Relaxed structures: Fm-3m TiN(100) on P4/mbm Ta3B2(100)

9 cells of TiN(100) on 4 of Ta3B2(100), with [01-1] along [01-2]; the film is strained by +3.3% and −2.8% in the plane and +0.2% along its normal. The learned potential PET-MAD placed the film on the substrate, for up to three pairs of terminations. DFT then relaxed up to 6 Å on each side of the interface, with the rest of the substrate held and the rest of the film rigid, and the same atoms of each slab alone.

The interface (32 B, 54 N, 48 Ta and 54 Ti atoms), relaxed in r2SCAN+rVV10:
188
Lattice="6.5604 6.1691 0 -6.5604 6.1691 0 0 0 38.4" pbc="T T F"
B -0.003 2.486 7.17
B -3.283 8.655 7.17
B -0.003 8.655 7.17
B 3.277 8.655 7.17
Ta -1.643 4.102 7.371
Ta 1.637 4.103 7.371
Ta -1.643 10.272 7.371
Ta 1.637 10.272 7.371
Ta -4.922 7.24 8.134
Ta -1.642 7.24 8.134
Ta 1.638 7.24 8.134
Ta 4.918 7.24 8.134
B -3.282 5.458 8.645
B -0.002 5.458 8.645
B 3.278 5.458 8.645
B -0.002 11.627 8.645
Ta -3.28 3.09 9.343
Ta 0 3.09 9.343
Ta 3.28 3.09 9.343
Ta 0 9.259 9.343
B -0.002 0.67 9.917
B -3.282 6.839 9.917
B -0.002 6.839 9.917
B 3.278 6.839 9.917
Ta -4.921 5.093 10.401
Ta -1.641 5.093 10.401
Ta 1.639 5.093 10.401
Ta 4.92 5.093 10.401
Ta -1.641 1.975 11.279
Ta 1.639 1.975 11.279
Ta -1.641 8.144 11.279
Ta 1.639 8.144 11.279
B -3.28 3.758 11.723
B 0 3.758 11.723
B 3.28 3.758 11.723
B 0 9.927 11.723
Ta 0 0 12.376
Ta -3.28 6.169 12.376
Ta 0 6.169 12.376
Ta 3.28 6.169 12.376
B 0 2.415 13.046
B -3.28 8.584 13.046
B 0 8.584 13.046
B 3.28 8.584 13.046
Ta -1.64 4.18 13.478
Ta 1.636 4.179 13.471
Ta -1.64 10.348 13.476
Ta 1.644 10.348 13.471
Ta -4.92 7.258 14.366
Ta -1.641 7.278 14.357
Ta 1.639 7.258 14.366
Ta 4.92 7.255 14.373
B -3.276 5.506 14.791
B -0.005 5.506 14.79
B 3.263 5.494 14.801
B 0.016 11.662 14.801
Ta 0 3.074 15.472
Ta 3.255 3.07 15.462
Ta 0.024 9.238 15.461
Ta 3.28 9.243 15.473
B 0.001 0.655 16.165
B 3.279 6.825 16.165
B -3.287 6.875 16.166
B 0.005 6.876 16.166
Ta -1.641 5.123 16.51
Ta 4.919 5.056 16.51
Ta -4.862 5.098 16.559
Ta 1.58 5.1 16.559
Ta -1.639 1.947 17.446
Ta 1.587 1.969 17.407
Ta 1.693 8.138 17.408
Ta -1.642 8.194 17.411
B 3.199 3.767 17.748
B 0.077 9.935 17.747
B -3.132 3.849 17.789
B -0.147 3.849 17.788
Ta 3.326 5.979 18.599
Ta -0.047 12.144 18.598
Ta -3.167 6.327 18.675
Ta -0.118 6.329 18.675
N 4.922 7.149 19.488
Ti -1.648 3.621 19.603
Ti 2.894 3.246 19.991
Ti 0.375 9.412 19.993
N -1.647 5.437 20.3
N 0.705 3.209 20.611
N 2.81 5.284 20.587
N -3.745 7.315 20.593
N 0.45 7.314 20.595
N 2.558 9.376 20.608
N 0.458 11.452 20.588
Ti 0.812 1.293 20.659
Ti 2.451 7.46 20.661
N -1.646 9.449 20.663
Ti -4.07 5.108 20.769
Ti 0.776 5.108 20.771
Ti 4.915 5.236 20.792
Ti -1.647 7.465 20.767
N 0.539 1.163 22.715
N -1.648 3.22 22.706
Ti -1.649 5.215 22.749
N 2.725 7.332 22.716
Ti -3.82 7.374 22.738
Ti 0.524 7.374 22.74
Ti 0.527 3.209 22.77
N 2.747 3.228 22.806
N -3.838 5.288 22.756
N 0.543 5.289 22.757
Ti 2.772 5.269 22.753
N 4.913 5.321 22.775
N -1.648 7.326 22.772
Ti -1.649 9.413 22.81
N 0.517 9.397 22.806
Ti 2.738 9.378 22.77
Ti 0.493 11.439 22.752
Ti 4.913 7.412 22.88
Ti 0.565 1.192 24.83
Ti -3.819 5.263 24.822
Ti 0.522 5.263 24.822
Ti 4.912 5.258 24.837
Ti -1.649 7.352 24.832
Ti 2.7 7.36 24.83
Ti -1.648 3.246 24.891
N 0.543 3.226 24.882
Ti 2.722 3.232 24.901
N -1.649 5.291 24.855
N 2.726 5.292 24.874
N -3.828 7.335 24.874
N 0.531 7.335 24.875
N 4.912 7.337 24.874
N -1.648 9.394 24.903
Ti 0.542 9.401 24.902
N 2.721 9.395 24.881
N 0.537 11.461 24.873
N 0.54 1.17 26.967
N -1.647 3.227 26.967
Ti 0.537 3.228 26.997
N 2.727 3.227 26.967
N -3.834 5.283 26.967
Ti -1.65 5.284 26.997
N 0.54 5.283 26.967
Ti 2.724 5.284 26.997
N 4.914 5.283 26.967
Ti -3.837 7.34 26.997
N -1.647 7.34 26.967
Ti 0.537 7.34 26.997
N 2.727 7.34 26.967
Ti 4.91 7.34 26.997
Ti -1.65 9.397 26.997
N 0.54 9.396 26.967
Ti 2.724 9.397 26.997
Ti 0.537 11.453 26.997
Ti 0.54 1.169 29.076
Ti -1.647 3.225 29.076
N 0.541 3.225 29.098
Ti 2.727 3.225 29.076
Ti -3.834 5.282 29.076
N -1.646 5.282 29.098
Ti 0.54 5.282 29.076
N 2.728 5.282 29.098
Ti 4.913 5.282 29.076
N -3.833 7.338 29.098
Ti -1.647 7.338 29.076
N 0.541 7.338 29.098
Ti 2.727 7.338 29.076
N 4.914 7.338 29.098
N -1.646 9.394 29.098
Ti 0.54 9.394 29.076
N 2.728 9.394 29.098
N 0.541 11.451 29.098
Ti 0.542 3.225 31.076
Ti -1.645 5.281 31.076
Ti 2.729 5.282 31.076
Ti -3.832 7.338 31.076
Ti 0.542 7.338 31.076
Ti 4.915 7.338 31.076
Ti -1.645 9.394 31.076
Ti 2.729 9.394 31.076
Ti 0.542 11.451 31.076
N 0.543 1.17 31.261
N -1.644 3.227 31.261
N 2.73 3.227 31.261
N -3.83 5.283 31.261
N 0.543 5.283 31.261
N 4.917 5.283 31.261
N -1.644 7.339 31.261
N 2.73 7.339 31.261
N 0.543 9.396 31.261

The strained slab of Fm-3m TiN(100) alone (54 N and 54 Ti atoms), relaxed in r2SCAN+rVV10:
108
Lattice="6.5604 6.1691 0 -6.5604 6.1691 0 0 0 24" pbc="T T F"
N 0.516 3.211 6.681
N -1.671 5.268 6.681
N 2.702 5.268 6.681
N -3.858 7.324 6.681
N 0.516 7.324 6.681
N 4.889 7.324 6.681
N -1.671 9.38 6.681
N 2.702 9.38 6.681
N 0.516 11.437 6.681
Ti 0.515 1.155 6.856
Ti -1.671 3.211 6.856
Ti 2.702 3.211 6.856
Ti -3.858 5.268 6.856
Ti 0.516 5.268 6.856
Ti 4.889 5.268 6.856
Ti -1.671 7.324 6.856
Ti 2.702 7.324 6.856
Ti 0.516 9.38 6.856
N 0.516 1.155 8.825
N -1.671 3.211 8.825
N 2.702 3.211 8.825
N -3.859 5.268 8.825
N 0.516 5.268 8.825
N 4.889 5.267 8.825
N -1.671 7.324 8.825
N 2.702 7.324 8.825
N 0.516 9.38 8.825
Ti 0.515 3.211 8.88
Ti -1.672 5.268 8.88
Ti 2.704 5.268 8.88
Ti -3.857 7.324 8.88
Ti 0.514 7.324 8.88
Ti 4.889 7.324 8.88
Ti -1.672 9.38 8.88
Ti 2.703 9.38 8.88
Ti 0.514 11.437 8.88
Ti 0.516 1.155 10.925
Ti -1.671 3.211 10.925
Ti 2.702 3.211 10.925
Ti -3.858 5.268 10.925
Ti 0.516 5.268 10.925
Ti 4.89 5.268 10.925
Ti -1.671 7.324 10.925
Ti 2.702 7.324 10.925
Ti 0.516 9.38 10.925
N 0.516 3.211 10.98
N -1.671 5.268 10.98
N 2.703 5.268 10.98
N -3.858 7.324 10.98
N 0.516 7.324 10.98
N 4.889 7.324 10.98
N -1.671 9.38 10.98
N 2.703 9.38 10.98
N 0.516 11.437 10.98
N 0.517 1.154 13.044
N -1.669 3.211 13.044
N 2.704 3.211 13.044
N -3.856 5.267 13.044
N 0.517 5.267 13.044
N 4.891 5.267 13.044
N -1.669 7.324 13.044
N 2.704 7.324 13.044
N 0.517 9.38 13.044
Ti 0.514 3.212 13.074
Ti -1.673 5.268 13.074
Ti 2.701 5.268 13.074
Ti -3.859 7.324 13.074
Ti 0.514 7.324 13.074
Ti 4.888 7.325 13.074
Ti -1.673 9.381 13.074
Ti 2.701 9.381 13.074
Ti 0.514 11.437 13.074
Ti 0.517 1.153 15.154
Ti -1.67 3.209 15.154
N 0.518 3.209 15.175
Ti 2.704 3.209 15.154
Ti -3.856 5.266 15.154
N -1.669 5.266 15.175
Ti 0.517 5.266 15.154
N 2.705 5.266 15.175
Ti 4.891 5.266 15.154
N -3.855 7.322 15.175
Ti -1.67 7.322 15.154
N 0.518 7.322 15.175
Ti 2.704 7.322 15.154
N 4.892 7.322 15.175
N -1.669 9.378 15.175
Ti 0.517 9.378 15.154
N 2.705 9.378 15.175
N 0.518 11.435 15.175
Ti 0.519 3.209 17.154
Ti -1.667 5.265 17.154
Ti 2.706 5.265 17.154
Ti -3.854 7.322 17.154
Ti 0.519 7.322 17.154
Ti 4.893 7.322 17.154
Ti -1.667 9.378 17.154
Ti 2.706 9.378 17.154
Ti 0.519 11.435 17.154
N 0.521 1.154 17.339
N -1.666 3.211 17.339
N 2.707 3.211 17.339
N -3.853 5.267 17.339
N 0.521 5.267 17.339
N 4.894 5.267 17.339
N -1.666 7.323 17.339
N 2.707 7.323 17.339
N 0.521 9.38 17.339

The interface (32 B, 54 N, 48 Ta and 54 Ti atoms), relaxed in r2SCAN+rVV10:
188
Lattice="6.5604 6.1691 0 -6.5604 6.1691 0 0 0 38.4" pbc="T T F"
Ta -4.922 7.081 7.278
Ta -1.642 7.081 7.278
Ta 1.638 7.081 7.278
Ta 4.919 7.081 7.278
B -3.281 5.575 7.752
B -0.001 5.575 7.752
B 3.279 5.575 7.752
B -0.001 11.744 7.752
Ta -3.281 3.094 8.066
Ta -0.001 3.094 8.066
Ta 3.279 3.094 8.066
Ta -0.001 9.263 8.066
B -0.003 0.746 8.947
B -3.283 6.915 8.947
B -0.003 6.915 8.947
B 3.278 6.915 8.947
Ta -4.92 5.08 9.344
Ta -1.64 5.08 9.344
Ta 1.64 5.08 9.344
Ta 4.92 5.08 9.344
Ta -1.64 2.004 10.182
Ta 1.64 2.004 10.182
Ta -1.64 8.173 10.182
Ta 1.64 8.174 10.182
B -3.281 3.754 10.616
B -0.001 3.754 10.616
B 3.279 3.754 10.616
B -0.001 9.923 10.616
Ta 0 0.01 11.305
Ta -3.28 6.179 11.305
Ta 0 6.179 11.305
Ta 3.28 6.179 11.305
B 0 2.416 11.949
B -3.28 8.585 11.949
B 0 8.585 11.949
B 3.28 8.585 11.949
Ta -1.64 4.179 12.383
Ta 1.64 4.179 12.383
Ta -1.64 10.348 12.383
Ta 1.64 10.348 12.383
Ta -4.92 7.263 13.279
Ta -1.64 7.263 13.279
Ta 1.64 7.263 13.279
Ta 4.92 7.263 13.279
B -3.28 5.5 13.71
B 0.001 5.5 13.718
B 3.28 5.503 13.726
B -0.001 11.67 13.718
Ta -3.28 3.096 14.358
Ta 0 3.097 14.363
Ta 3.28 3.089 14.37
Ta 0 9.266 14.363
B -0.002 0.67 15.052
B -3.28 6.833 15.054
B 0.002 6.84 15.052
B 3.28 6.817 15.062
Ta -4.924 5.095 15.474
Ta -1.637 5.095 15.474
Ta 1.639 5.102 15.481
Ta 4.921 5.102 15.481
Ta -1.644 1.987 16.32
Ta 1.618 1.96 16.347
Ta -1.619 8.129 16.347
Ta 1.644 8.156 16.32
B -3.28 3.756 16.726
B 3.28 3.794 16.716
B -0.027 3.786 16.762
B 0.026 9.955 16.762
Ta -3.281 6.23 17.513
Ta 0.077 6.194 17.517
Ta 6.483 6.194 17.517
Ta 3.28 6.216 17.691
B 3.28 8.572 17.922
B -0.082 2.449 18.006
B -3.281 8.611 17.987
B 0.081 8.618 18.006
Ta 1.646 3.983 18.435
Ta -1.691 4.241 18.44
Ta -1.647 10.151 18.434
Ta 1.692 10.407 18.441
N 3.279 5.262 19.629
Ti 1.193 1.185 19.743
Ti -1.196 7.354 19.745
N -3.29 3.289 20.371
Ti 3.275 7.501 20.357
N -1.009 1.174 20.485
N 1.2 3.24 20.491
N -5.406 5.268 20.464
N -1.162 5.265 20.464
Ti 0.863 5.418 20.547
Ti 5.69 5.419 20.547
N -3.282 7.328 20.496
N 1.003 7.343 20.485
N -1.204 9.409 20.491
Ti -0.808 3.086 20.616
Ti 3.278 3.115 20.562
Ti -3.283 5.351 20.609
Ti 0.806 9.256 20.617
N 3.277 7.321 22.499
Ti -1.053 1.165 22.636
Ti -3.286 3.189 22.587
N -1.089 3.24 22.627
Ti 1.145 3.203 22.608
N 3.277 3.257 22.609
Ti -5.45 5.317 22.61
N -3.283 5.278 22.629
Ti -1.117 5.317 22.608
N 1.092 5.279 22.6
N 5.461 5.279 22.6
Ti 1.049 7.333 22.637
Ti -3.284 7.358 22.646
Ti -1.152 9.372 22.608
N 1.081 9.409 22.628
N 1.112 1.169 22.666
Ti 3.276 5.307 22.706
N -1.118 7.338 22.666
N -1.091 1.171 24.743
N -3.283 3.233 24.725
Ti -1.096 3.209 24.689
N 1.095 3.234 24.737
Ti 3.278 3.217 24.69
N -5.465 5.28 24.734
Ti -3.283 5.278 24.698
N -1.102 5.28 24.734
Ti 1.072 5.298 24.695
N 3.277 5.29 24.727
Ti 5.481 5.299 24.695
N 1.083 7.34 24.744
Ti 3.277 7.36 24.695
N -1.101 9.404 24.736
Ti 1.091 9.378 24.69
Ti 1.083 1.176 24.765
N -3.284 7.334 24.755
Ti -1.091 7.345 24.765
N 1.092 1.172 26.824
N -1.095 3.229 26.824
N 3.279 3.229 26.824
N -3.282 5.285 26.824
N 1.092 5.285 26.824
N 5.466 5.285 26.824
N -1.095 7.341 26.824
N 3.279 7.341 26.824
N 1.092 9.398 26.824
Ti -1.098 1.173 26.855
Ti -3.285 3.229 26.855
Ti 1.089 3.229 26.855
Ti -5.471 5.286 26.855
Ti -1.098 5.286 26.855
Ti 3.276 5.286 26.855
Ti -3.285 7.342 26.855
Ti 1.089 7.342 26.855
Ti -1.098 9.399 26.855
Ti 1.092 1.171 28.934
Ti -1.095 3.227 28.934
Ti 3.279 3.227 28.934
Ti -3.282 5.283 28.934
Ti 1.092 5.283 28.934
Ti 5.465 5.284 28.934
Ti -1.095 7.34 28.934
Ti 3.279 7.34 28.934
Ti 1.092 9.396 28.934
N -1.094 1.171 28.956
N -3.281 3.227 28.956
N 1.093 3.227 28.956
N -5.468 5.283 28.956
N -1.094 5.283 28.956
N 3.28 5.283 28.956
N -3.281 7.34 28.956
N 1.093 7.34 28.956
N -1.094 9.396 28.956
Ti -1.093 1.17 30.934
Ti -3.28 3.227 30.934
Ti 1.094 3.227 30.934
Ti -5.466 5.283 30.934
Ti -1.093 5.283 30.934
Ti 3.281 5.283 30.934
Ti -3.28 7.34 30.934
Ti 1.094 7.34 30.934
Ti -1.093 9.396 30.934
N 1.095 1.172 31.119
N -1.092 3.228 31.119
N 3.282 3.228 31.119
N -3.278 5.285 31.119
N 1.095 5.285 31.119
N 5.469 5.285 31.119
N -1.092 7.341 31.119
N 3.282 7.341 31.119
N 1.095 9.398 31.119

The interface (32 B, 54 N, 48 Ta and 54 Ti atoms), relaxed in r2SCAN+rVV10:
188
Lattice="6.5604 6.1691 0 -6.5604 6.1691 0 0 0 38.4" pbc="T T F"
Ta -0.001 0.153 7.241
Ta -3.281 6.322 7.241
Ta -0.001 6.322 7.241
Ta 3.279 6.322 7.241
B -0.003 2.331 8.084
B -3.283 8.5 8.084
B -0.003 8.501 8.084
B 3.278 8.5 8.084
Ta -1.643 4.154 8.289
Ta 1.638 4.154 8.289
Ta -1.643 10.323 8.289
Ta 1.638 10.323 8.289
Ta -4.921 7.214 9.211
Ta -1.641 7.214 9.211
Ta 1.639 7.214 9.211
Ta 4.92 7.214 9.211
B -3.281 5.463 9.558
B -0.001 5.463 9.558
B 3.279 5.463 9.558
B -0.001 11.632 9.558
Ta -3.28 3.098 10.278
Ta 0 3.098 10.278
Ta 3.28 3.098 10.278
Ta 0 9.267 10.278
B -0.001 0.662 10.967
B -3.281 6.831 10.967
B -0.001 6.831 10.967
B 3.279 6.831 10.967
Ta -4.921 5.074 11.37
Ta -1.641 5.074 11.37
Ta 1.639 5.074 11.37
Ta 4.919 5.074 11.37
Ta -1.641 1.991 12.275
Ta 1.639 1.992 12.275
Ta -1.641 8.161 12.275
Ta 1.639 8.161 12.275
B -3.28 3.754 12.689
B 0 3.754 12.689
B 3.28 3.754 12.689
B 0 9.924 12.689
Ta 0 0 13.359
Ta -3.28 6.169 13.359
Ta 0 6.169 13.359
Ta 3.28 6.169 13.359
B -3.282 8.587 14.009
B 0.001 8.587 14.009
B -0.001 2.429 14.052
B 3.281 8.598 14.051
Ta -1.64 10.367 14.427
Ta -1.64 4.194 14.513
Ta 1.616 4.196 14.472
Ta 1.664 10.365 14.471
Ta -1.64 7.226 15.349
Ta -4.907 7.262 15.347
Ta 1.626 7.262 15.348
Ta 4.92 7.294 15.319
B 3.255 5.522 15.75
B 0.024 11.691 15.749
B -3.261 5.485 15.891
B -0.019 5.485 15.893
Ta 3.271 3.075 16.36
Ta 0.008 9.245 16.36
Ta 0.002 3.083 16.543
Ta 3.278 9.252 16.541
B 0.033 0.688 17.04
B 3.245 6.857 17.041
B -3.229 6.872 17.096
B -0.051 6.872 17.097
Ta 4.92 5.134 17.391
Ta -4.959 5.157 17.572
Ta 1.678 5.156 17.576
Ta -1.643 5.136 17.88
Ta -1.641 1.649 18.397
Ta 1.803 1.929 18.431
Ta 1.476 8.105 18.432
Ta -1.638 8.351 18.352
B 3.328 3.775 18.487
B -0.048 9.947 18.488
B -3.381 3.568 18.879
B 0.096 3.563 18.883
Ti 4.914 5.136 20.114
N 0.56 3.191 20.305
N 2.706 9.357 20.296
N -1.647 5.3 20.437
Ti -3.804 5.346 20.482
Ti 0.507 5.349 20.481
N 4.914 7.306 20.478
N -3.914 7.354 20.485
N 0.619 7.354 20.484
Ti -1.647 3.323 20.602
N 2.754 5.26 20.622
N -1.646 9.306 20.641
N 0.512 11.428 20.624
Ti 0.442 1.01 20.66
Ti 2.904 3.253 20.657
Ti -1.653 7.229 20.729
Ti 2.827 7.179 20.66
Ti 0.364 9.421 20.658
Ti 0.514 3.227 22.629
N -3.85 5.264 22.621
N 0.555 5.264 22.62
Ti 4.913 7.293 22.629
Ti 2.751 9.395 22.635
N 0.534 1.162 22.669
N -1.648 3.195 22.655
N 2.716 3.197 22.699
Ti -1.647 5.249 22.689
Ti 2.755 5.25 22.719
N 4.913 5.266 22.707
Ti -3.863 7.314 22.669
N -1.647 7.326 22.713
Ti 0.567 7.314 22.668
N 2.732 7.331 22.669
Ti -1.647 9.393 22.73
N 0.549 9.365 22.699
Ti 0.51 11.418 22.719
Ti -1.647 3.219 24.747
Ti 0.535 1.146 24.762
N 0.532 3.206 24.762
Ti 2.712 3.214 24.768
Ti -3.844 5.26 24.772
N -1.647 5.262 24.784
Ti 0.551 5.26 24.773
N 2.733 5.264 24.811
Ti 4.912 5.261 24.821
N -3.84 7.319 24.792
Ti -1.649 7.304 24.772
N 0.545 7.318 24.791
Ti 2.734 7.315 24.762
N 4.914 7.321 24.786
N -1.646 9.374 24.817
Ti 0.558 9.383 24.768
N 2.734 9.375 24.763
N 0.532 11.434 24.811
N 0.542 1.151 26.877
N -1.645 3.207 26.877
Ti 0.539 3.208 26.907
N 2.729 3.207 26.877
N -3.832 5.263 26.877
Ti -1.648 5.264 26.907
N 0.542 5.263 26.877
Ti 2.725 5.264 26.907
N 4.915 5.263 26.877
Ti -3.835 7.321 26.907
N -1.645 7.32 26.877
Ti 0.539 7.321 26.907
N 2.729 7.32 26.877
Ti 4.912 7.321 26.907
Ti -1.648 9.377 26.907
N 0.542 9.376 26.877
Ti 2.725 9.377 26.907
Ti 0.539 11.433 26.907
Ti 0.542 1.149 28.987
Ti -1.645 3.205 28.987
N 0.543 3.205 29.009
Ti 2.728 3.205 28.987
Ti -3.832 5.262 28.987
N -1.644 5.262 29.009
Ti 0.542 5.262 28.987
N 2.729 5.262 29.009
Ti 4.915 5.262 28.987
N -3.831 7.318 29.009
Ti -1.645 7.318 28.987
N 0.543 7.318 29.009
Ti 2.728 7.318 28.987
N 4.916 7.318 29.009
N -1.644 9.374 29.009
Ti 0.542 9.375 28.987
N 2.729 9.374 29.009
N 0.543 11.431 29.009
Ti 0.544 3.205 30.987
Ti -1.643 5.261 30.987
Ti 2.73 5.261 30.987
Ti -3.83 7.318 30.987
Ti 0.544 7.318 30.987
Ti 4.917 7.318 30.987
Ti -1.643 9.374 30.987
Ti 2.73 9.374 30.987
Ti 0.544 11.431 30.987
N 0.545 1.15 31.172
N -1.642 3.207 31.172
N 2.732 3.207 31.172
N -3.829 5.263 31.172
N 0.545 5.263 31.172
N 4.918 5.263 31.172
N -1.642 7.319 31.172
N 2.732 7.319 31.172
N 0.545 9.376 31.172
